Relaxed surfaces of Th5La2Na2 (P-3m1)

Miller indices refer to the conventional cell with roughly a = 3.6 Å, c = 53.7 Å. A slab's termination, or an adsorbate's site, needn't be the most stable one. Unless it was free, the lattice is the bulk crystal's, which may come from another functional.

A (0001) slab (4 La, 4 Na and 10 Th atoms), relaxed in r2SCAN+rVV10 with the first 14 atoms held:
18
Lattice="3.5715 0 0 -1.7857 3.093 0 0 0 66.4125" pbc="T T F"
Na 0 0 14.1
La 1.786 1.031 17.466
Th 0 2.062 20.362
Th 0 0 23.212
Th 1.786 1.031 26.076
La 0 2.062 29.062
Th 0 0 32.043
Th 1.786 1.031 34.906
Th 0 2.062 37.786
Th 0 0 40.649
La 1.786 1.031 43.63
Th 0 2.062 46.616
Th 0 0 49.48
Th 1.786 1.031 52.331
Na 1.786 1.031 7.855
Na 0 2.062 10.928
La 0 2.062 55.247
Na 0 0 58.515

A (10-16) slab (16 La, 16 Na and 40 Th atoms), relaxed in r2SCAN+rVV10:
72
Lattice="3.5715 0 0 0 57.0302 0 0 0 24.8001" pbc="T T F"
Na 1.786 31.211 7.366
La 0 34.853 7.411
Na 0 27.72 7.544
Th 1.786 37.803 7.691
Na 1.786 24.341 7.826
Th 0 40.813 7.788
La 0 47.077 7.77
Th 1.786 43.733 7.919
Th 1.786 50.154 8.02
Na 0 20.911 8.118
Th 0 53.133 8.131
La 1.786 5.394 8.245
Th 1.786 56.156 8.255
Th 0 2.048 8.407
Th 0 8.458 8.496
La 1.786 17.305 8.475
Th 1.786 11.439 8.631
Th 0 14.398 8.602
La 1.786 33.604 10.266
Na 0 29.987 10.398
Th 0 36.648 10.499
Th 1.786 39.713 10.587
La 1.786 45.898 10.634
Na 1.786 26.643 10.671
Th 0 42.769 10.751
Th 0 48.976 10.776
Th 1.786 52.027 10.931
Na 0 23.351 10.955
La 0 4.235 11.114
Th 0 55.089 11.07
Th 1.786 1.105 11.232
Na 1.786 20.01 11.207
Th 1.786 7.32 11.261
Th 0 10.361 11.42
Th 1.786 13.46 11.486
La 0 16.53 11.478
La 0 32.448 13.322
Th 1.786 35.519 13.314
Th 0 38.618 13.38
Th 1.786 41.658 13.539
Na 1.786 28.968 13.593
Th 1.786 47.874 13.568
La 0 44.744 13.686
Th 0 50.92 13.73
Na 0 25.628 13.845
Th 1.786 53.982 13.869
Th 0 0.002 14.024
Th 0 6.21 14.05
Na 1.786 22.336 14.129
La 1.786 3.081 14.166
Th 1.786 9.265 14.213
Th 0 12.33 14.301
Na 0 18.992 14.402
La 1.786 15.374 14.535
Th 0 34.58 16.199
Th 1.786 37.539 16.169
La 1.786 31.673 16.325
Th 0 40.521 16.304
Th 0 46.931 16.393
Th 1.786 49.853 16.545
La 1.786 43.585 16.555
Na 0 28.067 16.682
Th 0 52.876 16.669
Th 1.786 55.854 16.78
Th 1.786 5.246 16.881
La 0 1.901 17.03
Th 0 8.166 17.012
Na 1.786 24.638 16.974
Th 1.786 11.175 17.109
Na 0 21.259 17.256
La 0 14.125 17.39
Na 1.786 17.767 17.434

A (01-13) slab (16 La, 16 Na and 40 Th atoms), relaxed in r2SCAN+rVV10:
72
Lattice="3.5715 0 0 -1.7857 54.7188 0 0 0 32.2038" pbc="T T F"
La 1.778 18.473 8.249
Na 1.778 22.163 9.073
Th 0 4.275 9.679
Th -0.006 16.005 9.718
Na 1.779 25.68 10.569
Th 0.009 44.504 10.838
Th 1.786 1.676 10.888
La -0.004 7.49 10.858
La -0.007 19.361 11.138
Th 1.779 13.468 11.201
Na 1.785 29.124 12.005
La 0.007 47.687 12.004
Th 1.793 41.91 12.064
Na -0.009 22.923 12.393
Th 1.785 53.765 12.35
Th -0.004 10.812 12.499
Th 1.786 4.904 12.571
Th 1.779 16.693 12.638
Na 1.79 32.738 13.341
Th 0.008 39.299 13.56
Th -0.001 51.073 13.648
Na -0.003 26.347 13.801
Th 1.794 45.114 13.751
Th -0.001 2.207 13.874
La 1.778 8.056 13.948
Th -0.006 13.994 14.148
La 1.777 19.865 14.335
La 1.793 36.553 14.827
Th 0.007 42.396 15.059
La 1.791 48.298 15.081
Na 0.001 29.844 15.175
Th 0.001 54.202 15.325
Th 1.779 11.278 15.475
Th 0.002 5.33 15.556
Th -0.007 17.12 15.652
Na 1.779 23.432 15.671
Na 0.007 33.385 16.533
Th 1.792 39.697 16.552
Th 1.784 51.487 16.648
Th 0.007 45.538 16.728
Th 1.785 2.614 16.879
Na 1.785 26.973 17.029
La -0.005 8.519 17.123
Th 1.779 14.42 17.144
La -0.007 20.263 17.376
La 0.009 36.952 17.869
Th 1.792 42.823 18.055
La 0.007 48.761 18.256
Th 1.786 54.61 18.33
Na 1.789 30.47 18.403
Th -0.008 11.703 18.453
Th 1.787 5.743 18.556
Th 1.778 17.517 18.644
Na -0.004 24.079 18.863
Th 0.007 40.124 19.566
Th -0.001 51.912 19.633
Th 1.79 46.005 19.704
Na 1.795 33.894 19.81
Th 0 3.052 19.854
Th -0.007 14.907 20.14
La 1.778 9.13 20.199
Na 0.001 27.693 20.199
Th 0.007 43.349 21.002
La 1.792 37.456 21.066
Th 1.785 0.422 21.316
La 1.789 49.327 21.346
Th 1.777 12.313 21.366
Na 0.006 31.136 21.635
Th 1.792 40.812 22.486
Th 1.785 52.542 22.525
Na 0.008 34.654 23.131
La 0.007 38.344 23.954

A (10-13) slab (16 La, 16 Na and 40 Th atoms), relaxed in r2SCAN+rVV10 with the first 46 atoms held:
72
Lattice="3.5715 0 0 1.7857 54.7188 0 0 0 32.4807" pbc="T T F"
Th 3.571 11.895 12.371
Th 3.571 48.905 12.463
Th 1.786 8.897 12.902
Na 3.571 27.414 12.949
La 1.786 45.792 12.973
La 3.571 5.78 13.411
Na 1.786 24.158 13.435
Th 3.571 42.674 13.483
Th 1.786 2.667 13.922
Na 3.571 20.875 13.916
Th 1.786 39.677 14.013
La 1.786 17.383 14.362
Th 3.571 36.693 14.546
Th 1.786 54.39 14.452
Th 3.571 14.355 14.887
Th 3.571 51.376 14.98
La 1.786 33.665 15.071
Th 1.786 11.37 15.419
Na 3.571 30.172 15.516
Th 1.786 48.38 15.511
Th 3.571 8.373 15.95
Na 1.786 26.889 15.997
La 3.571 45.268 16.021
La 1.786 5.255 16.459
Na 3.571 23.634 16.483
Th 1.786 42.15 16.531
Th 3.571 2.143 16.97
Na 1.786 20.351 16.965
Th 3.571 39.153 17.061
La 3.571 16.858 17.41
Th 3.571 53.865 17.501
Th 1.786 36.168 17.594
Th 1.786 13.83 17.935
Th 1.786 50.852 18.028
La 3.571 33.14 18.119
Th 3.571 10.846 18.468
Na 1.786 29.648 18.564
Th 3.571 47.856 18.559
Th 1.786 7.848 18.998
Na 3.571 26.365 19.046
La 1.786 44.743 19.069
La 3.571 4.731 19.508
Na 1.786 23.109 19.532
Th 3.571 41.625 19.579
Th 1.786 1.618 20.018
Th 1.786 38.628 20.11
Na 3.571 21.659 7.703
La 1.786 18.153 8.158
Th 3.571 15.29 8.863
Th 1.786 12.376 9.436
Th 3.571 9.41 9.949
Na 3.571 24.655 10.204
La 1.786 6.353 10.344
Na 1.786 21.361 10.744
Th 3.571 3.117 11.019
La 3.571 17.949 11.228
Th 1.786 0.154 11.475
Th 1.786 14.918 11.87
Th 1.786 51.861 12.005
Th 1.786 53.38 20.476
Th 3.571 35.605 20.611
Th 3.571 50.369 21.006
La 1.786 32.574 21.253
Th 1.786 47.405 21.462
Na 3.571 29.162 21.736
La 3.571 44.17 22.136
Na 1.786 25.868 22.277
Th 1.786 41.112 22.531
Th 3.571 38.147 23.044
Th 1.786 35.233 23.617
La 3.571 32.37 24.323
Na 1.786 28.864 24.777

A (01-15) slab (16 La, 16 Na and 40 Th atoms), relaxed in r2SCAN+rVV10:
72
Lattice="3.5715 0 0 -1.7857 56.1 0 0 0 32.3813" pbc="T T F"
Th 0.002 15.825 8.255
La 0.003 18.994 8.874
Th -0.001 4.224 9.454
Na 0.004 22.829 9.726
Th 1.788 13.424 9.826
La 0.003 7.534 10.288
Na 0.004 26.536 10.915
Th 1.786 1.776 10.95
Th 1.788 16.818 11.052
Th 0.001 11.021 11.553
La 1.789 20.092 11.889
Na 0.002 30.171 12.093
Th -0.002 45.89 12.244
Th 1.786 5.157 12.269
Th 0.002 14.333 12.741
Th 1.786 55.407 12.671
Na 1.79 23.877 12.884
La -0.002 49.227 13.013
Na -0.003 33.978 13.189
La 1.787 8.444 13.322
Th 1.784 43.457 13.837
Th 0 2.618 13.865
Th 0.001 17.676 13.964
Na 1.789 27.479 14.057
Th 0 52.854 14.26
La -0.012 37.89 14.384
Th 1.788 11.819 14.477
La 0.003 20.986 15.022
Th 1.784 46.88 15.031
Th 0 5.916 15.191
Na 1.785 31.147 15.181
Th 0.001 40.99 15.479
Th 1.786 0.057 15.58
Th 1.787 15.142 15.657
La 1.784 50.226 15.986
Na 0.008 24.648 16.1
Na 1.778 34.862 16.281
La 0.002 9.285 16.395
Th -0.002 44.369 16.724
Th 1.786 3.354 16.801
Th 1.785 18.52 16.902
Na 0.001 28.363 17.2
Th 1.786 53.594 17.19
Th 0.001 12.631 17.35
La 1.783 38.524 17.359
Th -0.002 47.691 17.904
La 1.798 21.62 17.997
Th 1.785 6.656 18.122
Na -0.003 32.031 18.324
Th 1.784 41.835 18.417
Th 0 0.793 18.516
Th 0.002 16.054 18.544
La -0.001 51.066 19.059
Na 1.788 25.532 19.192
La 1.787 10.284 19.369
Na -0.004 35.633 19.497
Th 1.784 45.177 19.64
Th 0 4.104 19.71
Th 1.787 13.62 20.137
Th 0 54.353 20.112
Na 1.784 29.339 20.288
La -0.004 39.419 20.492
Th 1.785 48.489 20.828
Th -0.002 42.693 21.329
Th 1.786 1.634 21.431
Na 1.782 32.975 21.466
La 1.783 51.976 22.093
Th -0.002 46.086 22.555
Na 1.782 36.682 22.656
Th 1.786 55.287 22.927
La 1.782 40.517 23.507
Th 1.784 43.685 24.126

A (10-11) slab (16 La, 16 Na and 40 Th atoms), relaxed in r2SCAN+rVV10 with the first 26 atoms held:
72
Lattice="3.5715 0 0 1.7857 54.0149 0 0 0 27.8295" pbc="T T F"
La 3.571 18.613 11.744
Th 1.786 40.548 11.97
La 1.786 6.977 12.11
Na 3.571 28.243 12.297
Th 1.786 49.365 12.476
Th 1.786 15.663 12.608
Th 3.571 37.643 12.836
Th 3.571 3.942 12.968
Na 1.786 25.063 13.147
La 3.571 46.33 13.334
Th 3.571 12.758 13.474
La 1.786 34.694 13.699
Th 1.786 1.024 13.834
Na 3.571 21.856 13.996
Th 1.786 43.29 14.192
Th 1.786 9.84 14.339
Na 3.571 31.274 14.536
Th 1.786 52.105 14.698
La 1.786 18.436 14.832
Th 3.571 40.371 15.058
La 3.571 6.8 15.198
Na 1.786 28.066 15.385
Th 3.571 49.188 15.563
Th 3.571 15.486 15.696
Th 1.786 37.466 15.924
Th 1.786 3.764 16.056
Na 3.571 21.957 7.729
Na 3.571 31.962 8.135
Th 1.786 43.55 8.29
Th 1.786 10.212 8.428
La 1.786 18.511 8.629
Th 1.786 52.396 8.786
La 3.571 7.272 8.925
Th 3.571 40.753 8.926
Na 1.786 28.641 9.043
Th 3.571 49.593 9.45
Th 3.571 15.749 9.611
Na 3.571 25.272 9.795
Th 1.786 37.883 9.814
Th 1.786 4.096 10.026
La 1.786 46.547 10.091
Th 1.786 12.861 10.402
La 3.571 34.958 10.554
Th 3.571 1.202 10.71
Na 1.786 21.965 10.79
Th 3.571 43.529 11.219
Th 3.571 9.954 11.349
Na 1.786 31.524 11.335
Th 3.571 52.314 11.708
Na 3.571 24.839 16.354
La 1.786 46.158 16.385
Th 1.786 12.546 16.476
Th 3.571 0.818 16.822
La 3.571 34.506 16.817
Na 1.786 21.548 17.239
Th 3.571 43.189 17.246
Th 3.571 9.654 17.377
Th 3.571 51.911 17.814
La 3.571 18.052 18.035
Na 1.786 31.185 18.015
Th 1.786 40.303 18.044
La 1.786 6.481 18.374
Th 1.786 49.008 18.546
Na 3.571 27.694 18.65
Th 1.786 15.163 18.772
Th 3.571 37.476 18.915
Th 3.571 3.507 19.097
Th 3.571 12.323 19.415
La 3.571 46.133 19.422
Na 1.786 24.379 19.509
Th 1.786 0.692 19.746
La 1.786 34.688 19.808

A (10-10) slab (16 La, 16 Na and 40 Th atoms), relaxed in r2SCAN+rVV10:
72
Lattice="3.5715 0 0 0 53.9263 0 0 0 28.0119" pbc="T T F"
Na 0 21.975 7.997
Th 0 4.217 8.242
Th 0 13.27 8.442
Na 1.786 28.599 8.517
Th 1.786 38.249 8.659
La 1.786 46.656 8.813
Th 1.786 1.467 8.96
Th 1.786 10.452 9.164
La 1.786 18.635 9.222
La 0 35.377 9.193
Na 0 25.365 9.636
La 0 7.401 9.836
Th 0 43.813 9.789
Th 0 52.547 9.983
Th 0 15.99 10.282
Na 1.786 31.843 10.275
Th 1.786 40.951 10.557
Th 1.786 49.679 10.796
Th 1.786 4.42 11.148
Na 1.786 22.189 11.086
Th 1.786 13.18 11.39
Th 0 38.048 11.609
Na 0 28.551 11.687
La 0 46.743 11.833
Th 0 1.512 11.991
Th 0 10.247 12.188
La 0 18.928 12.421
La 1.786 35.082 12.379
Th 1.786 43.773 12.793
La 1.786 7.271 13.019
Na 1.786 25.407 12.991
Th 1.786 52.516 12.977
Th 1.786 16.031 13.356
Na 0 31.669 13.599
Th 0 40.846 13.622
Th 0 49.625 13.829
Th 0 4.302 14.183
Th 0 13.08 14.39
Na 0 22.257 14.413
Th 1.786 37.895 14.656
Th 1.786 1.41 15.035
Na 1.786 28.52 15.021
La 1.786 46.656 14.993
Th 1.786 10.153 15.219
La 1.786 18.844 15.633
La 0 34.998 15.591
Th 0 43.679 15.824
Th 0 52.414 16.021
La 0 7.183 16.178
Na 0 25.375 16.325
Th 0 15.878 16.403
Th 1.786 40.746 16.622
Na 1.786 31.737 16.926
Th 1.786 49.507 16.864
Th 1.786 4.247 17.216
Th 1.786 12.975 17.455
Na 1.786 22.084 17.737
Th 0 37.936 17.73
Th 0 1.379 18.029
Th 0 10.113 18.223
La 0 46.525 18.176
Na 0 28.562 18.376
La 0 18.549 18.818
La 1.786 35.291 18.79
Th 1.786 43.474 18.848
Th 1.786 52.459 19.052
La 1.786 7.271 19.199
Th 1.786 15.677 19.353
Na 1.786 25.327 19.495
Th 0 40.656 19.57
Th 0 49.709 19.77
Na 0 31.952 20.015

A (01-14) slab (16 La, 16 Na and 40 Th atoms), relaxed in r2SCAN+rVV10 with the first 48 atoms held:
72
Lattice="3.5715 0 0 0 55.3273 0 0 0 32.4802" pbc="T T F"
La 1.786 20.016 12.197
Th 0 42.526 12.322
Th 0 14.185 12.477
La 1.786 8.252 12.78
Th 0 2.326 13.082
Na 0 30.109 13.055
Th 1.786 51.825 13.361
Na 1.786 23.758 13.454
Th 0 45.778 13.691
Th 0 17.424 13.849
Th 1.786 39.978 13.964
Th 1.786 11.624 14.122
Na 0 33.644 14.359
Th 0 5.577 14.452
Th 1.786 55.076 14.731
Na 1.786 27.293 14.759
La 0 49.15 15.033
La 0 20.707 15.212
Th 1.786 43.218 15.336
Th 1.786 14.876 15.492
La 0 37.386 15.616
La 0 8.944 15.795
Th 1.786 3.017 16.097
Na 1.786 30.801 16.069
Th 0 52.517 16.376
Na 0 24.449 16.469
Th 1.786 46.47 16.706
Th 1.786 18.116 16.864
Th 0 40.67 16.979
Th 0 12.315 17.137
Na 1.786 34.336 17.374
Th 1.786 6.269 17.466
Th 0 0.441 17.746
Na 0 27.984 17.773
La 1.786 49.842 18.048
La 1.786 21.399 18.226
Th 0 43.909 18.351
Th 0 15.568 18.506
La 1.786 38.078 18.631
La 1.786 9.635 18.81
Th 0 3.709 19.111
Na 0 31.493 19.084
Th 1.786 53.208 19.391
Na 1.786 25.141 19.483
Th 0 47.162 19.72
Th 1.786 41.361 19.993
Th 1.786 13.007 20.152
Na 0 35.028 20.389
Th 0 15.979 8.11
Th 0 4.127 8.718
La 0 19.138 9.028
Th 1.786 13.477 9.539
La 0 7.421 9.712
Th 1.786 1.621 10.146
Na 0 22.89 10.229
Th 1.786 45.027 10.844
Th 1.786 16.78 10.946
Th 0 10.938 11.153
Th 1.786 4.955 11.554
Na 0 26.514 11.612
Th 0 54.396 11.794
La 1.786 48.298 11.927
Th 1.786 1.187 20.72
Na 1.786 28.775 20.926
La 0 50.697 21.156
Th 1.786 44.636 21.268
La 0 38.758 21.68
Th 0 54.02 22.206
Na 1.786 32.331 22.264
Th 0 42.17 22.88
Na 1.786 35.986 23.718
La 1.786 39.778 24.519
